Relaxed surfaces of GeZn4Te5 (Imm2)

Miller indices refer to the conventional cell with roughly a = 4.4 Å, b = 21.9 Å, c = 6.2 Å. A slab's termination, or an adsorbate's site, needn't be the most stable one. Unless it was free, the lattice is the bulk crystal's, which may come from another functional.

A (010) slab (1 Ge, 5 Te and 4 Zn atoms), relaxed in r2SCAN+rVV10 with the first 2 atoms held:
10
Lattice="4.2998 0 0 0 6.1417 0 0 0 23.1434" pbc="T T F"
Zn 0 6.051 11.358
Te 2.15 1.429 11.514
Te 2.15 1.538 7.01
Zn 0 0.301 7.697
Zn 2.15 2.867 9.281
Te 0 4.43 9.307
Te 0 4.529 13.569
Zn 2.15 2.952 13.682
Te 2.15 1.438 15.817
Ge 0 5.82 16.02

A (152) slab (5 Ge, 25 Te and 20 Zn atoms), relaxed in r2SCAN+rVV10 with the first 10 atoms held:
50
Lattice="10.5676 0 0 3.4638 12.8932 0 0 0 23.3649" pbc="T T F"
Te 9.662 6.486 11.502
Te 6.15 1.556 11.606
Zn 10.55 4.013 11.553
Te 2.615 4.156 11.618
Zn 7.043 6.578 11.588
Ge 3.489 9.291 11.632
Zn 3.517 1.687 11.693
Zn 10.542 11.979 11.723
Te 13.162 12.1 11.755
Te 6.319 9.163 11.863
Te 6.101 9.098 6.94
Te 2.715 4.121 7.101
Te 9.709 6.75 7.138
Ge 10.412 11.594 7.18
Te 6.244 1.409 7.277
Te 13.167 11.838 7.336
Zn 10.816 4.496 7.825
Zn 7.214 6.952 7.812
Zn 3.711 9.527 7.812
Zn 3.759 1.88 7.882
Zn 3.483 5.261 9.328
Te 2.592 7.76 9.348
Zn 7.018 2.748 9.398
Te 9.656 2.785 9.398
Zn 10.507 7.859 9.38
Ge 6.987 10.494 9.396
Zn 10.482 0.267 9.463
Te 6.121 5.286 9.469
Te 2.567 0.368 9.591
Te 9.833 10.47 9.644
Te 9.628 2.856 13.743
Te 6.104 5.405 13.74
Te 2.659 0.293 13.82
Zn 6.953 2.858 13.805
Zn 3.437 5.363 13.856
Ge 10.174 7.991 13.927
Zn 10.581 0.382 13.957
Te 2.428 7.883 13.963
Zn 7.053 10.657 14.002
Te 9.67 10.906 13.958
Zn 3.77 1.996 15.418
Zn 10.713 4.483 15.416
Zn 3.643 9.708 15.405
Zn 10.834 12.58 15.516
Te 6.131 9.246 16.03
Te 2.636 4.239 16.088
Te 13.293 12.03 16.145
Te 6.251 1.916 16.163
Ge 6.698 6.496 16.211
Te 9.463 6.574 16.286

A (110) slab (6 Ge, 30 Te and 24 Zn atoms), relaxed in r2SCAN+rVV10 with the first 22 atoms held:
60
Lattice="11.8851 0 0 3.1738 11.8664 0 0 0 26.9313" pbc="T T F"
Te 12.623 4.316 11.354
Te 14.21 10.249 11.354
Zn 2.689 2.506 11.802
Zn 4.276 8.439 11.802
Te 5.098 3.515 12.196
Te 6.685 9.448 12.196
Zn 6.713 1.477 12.594
Zn 8.3 7.41 12.594
Te 9.137 2.41 12.994
Te 10.724 8.343 12.994
Ge 11.127 0.283 13.466
Ge 12.714 6.216 13.466
Te 2.029 1.132 13.937
Te 3.616 7.065 13.937
Zn 5.251 5.047 14.337
Zn 6.837 10.98 14.337
Te 6.08 0.073 14.735
Te 7.667 6.006 14.735
Zn 9.251 3.93 15.129
Zn 10.838 9.863 15.129
Te 11.845 4.524 15.578
Te 13.432 10.457 15.578
Te 3.275 10.558 7.311
Te 6.291 3.618 7.729
Te 7.578 9.218 7.91
Zn 4.988 8.955 8.276
Te 10.115 2.372 8.466
Zn 4.501 2.241 8.598
Te 11.801 7.935 8.742
Zn 7.706 1.725 8.898
Ge 13.385 5.687 9.024
Zn 9.233 7.533 8.961
Ge 11.843 0.306 9.381
Te 2.844 0.879 9.736
Te 4.083 6.844 9.682
Zn 5.912 4.92 10.065
Zn 7.698 10.696 10.064
Te 10.136 11.675 10.501
Te 8.393 5.719 10.585
Zn 10.039 3.569 10.789
Zn 11.748 9.485 10.869
Zn 1.707 2.625 16.058
Zn 3.4 8.504 16.148
Te 4.25 3.658 16.353
Te 5.871 9.593 16.399
Zn 5.956 1.713 16.861
Zn 7.6 7.558 16.904
Te 8.536 2.432 17.23
Te 10.004 8.64 17.318
Ge 12.195 6.56 17.566
Ge 10.125 0.151 17.885
Zn 5.795 11.686 17.923
Zn 4.739 5.585 18.007
Te 0.652 1.419 18.171
Zn 8.751 10.572 18.162
Te 2.891 7.318 18.408
Zn 9.055 4.649 18.663
Te 4.748 0.801 19.111
Te 6.997 6.195 19.054
Te 11.346 5.167 19.615
